Relaxed structures: W(110) on LaAlO3(10−10) (rhombohedral perovskite structure)

The metal film is strained to fit the substrate, and the learned potential PET-MAD placed it. DFT then relaxed the substrate's upper half and the film's two nearest planes, with the rest of the film rigid.

The substrate's slab alone (12 Al, 12 La and 36 O atoms), relaxed in r2SCAN+rVV10:
60
Lattice="-2.028 4.9542 0 -12.1024 -4.9542 0 0 0 28.8373" pbc="T T F"
O -9.143 -3.412 5.501
O -4.887 3.45 5.5
La -1.154 -0.43 6.414
La -9.204 1.975 6.414
O -8.427 -0.256 6.62
O -2.165 1.704 6.619
Al -4.099 -1.662 6.667
Al -12.167 0.79 6.667
O -12.676 -0.862 6.94
O -5.618 -0.837 6.94
O -11.534 -3.302 7.311
O -6.52 1.701 7.312
Al -7.066 -0.016 7.87
Al -1.026 2.49 7.869
La -10.05 -1.262 8.011
La -4.028 1.285 8.011
O -3.108 -1.03 8.05
O -11.018 1.033 8.05
O -7.554 -1.738 8.636
O -2.582 3.373 8.636
O -8.498 0.82 8.993
O -1.46 0.888 8.992
O -12.173 -1.861 9.473
O -5.961 0.223 9.473
La -11.146 -4.558 9.594
Al -2.006 -0.817 9.596
Al -10.082 1.654 9.596
La -7.12 2.866 9.595
O -9.612 -2.408 10.194
O -4.518 2.408 10.194
O -3.478 -0.042 10.493
O -10.588 0.069 10.494
Al -11.103 -1.662 11.062
La -8.02 -0.386 11.054
Al -5.059 0.831 11.062
La -1.965 2.083 11.053
O -7.15 -2.687 11.174
O -2.959 4.333 11.174
O -11.653 -3.367 11.652
O -6.646 1.661 11.652
O -12.552 -0.893 12.02
O -5.552 -0.734 12.02
O -9.999 -1.465 12.611
O -4.133 1.465 12.611
La -3.062 -1.208 12.652
La -11.11 1.191 12.652
Al -6.045 -2.458 12.781
Al -14.113 -0.01 12.78
O -8.625 0.779 13.333
O -1.579 0.828 13.333
O -7.489 -1.632 13.72
O -2.461 3.343 13.719
O -10.955 -4.175 14.036
Al -9.012 -0.812 13.984
Al -2.971 1.691 13.984
O -6.715 2.725 14.036
La -11.957 -2.044 14.245
La -5.935 0.505 14.245
O -10.257 -0.946 15.145
O -3.952 0.912 15.144

The strained film alone (40 W atoms), relaxed in r2SCAN+rVV10:
40
Lattice="-2.028 4.9542 0 -12.1024 -4.9542 0 0 0 28.8373" pbc="T T F"
W -10.127 -3.699 17.304
W -8.112 -1.717 17.304
W -11.141 -1.222 17.304
W -3.068 -0.231 17.304
W -6.097 0.264 17.304
W -9.126 0.76 17.304
W -1.053 1.751 17.304
W -4.082 2.246 17.304
W -7.111 2.741 17.304
W -2.067 4.228 17.304
W -11.648 -3.449 19.477
W -6.604 -1.963 19.477
W -9.633 -1.467 19.477
W -12.662 -0.972 19.477
W -1.56 -0.477 19.477
W -4.589 0.019 19.477
W -7.618 0.514 19.477
W -10.647 1.01 19.477
W -2.574 2 19.477
W -5.603 2.496 19.477
W -10.135 -3.696 21.719
W -8.12 -1.714 21.719
W -11.149 -1.219 21.719
W -3.076 -0.228 21.719
W -6.105 0.268 21.719
W -9.134 0.763 21.719
W -1.061 1.754 21.719
W -4.09 2.249 21.719
W -7.119 2.745 21.719
W -2.075 4.231 21.719
W -11.649 -3.448 23.954
W -6.605 -1.962 23.954
W -9.634 -1.466 23.954
W -12.663 -0.971 23.954
W -1.562 -0.475 23.954
W -4.59 0.02 23.954
W -7.619 0.515 23.954
W -10.648 1.011 23.954
W -2.576 2.002 23.954
W -5.604 2.497 23.954
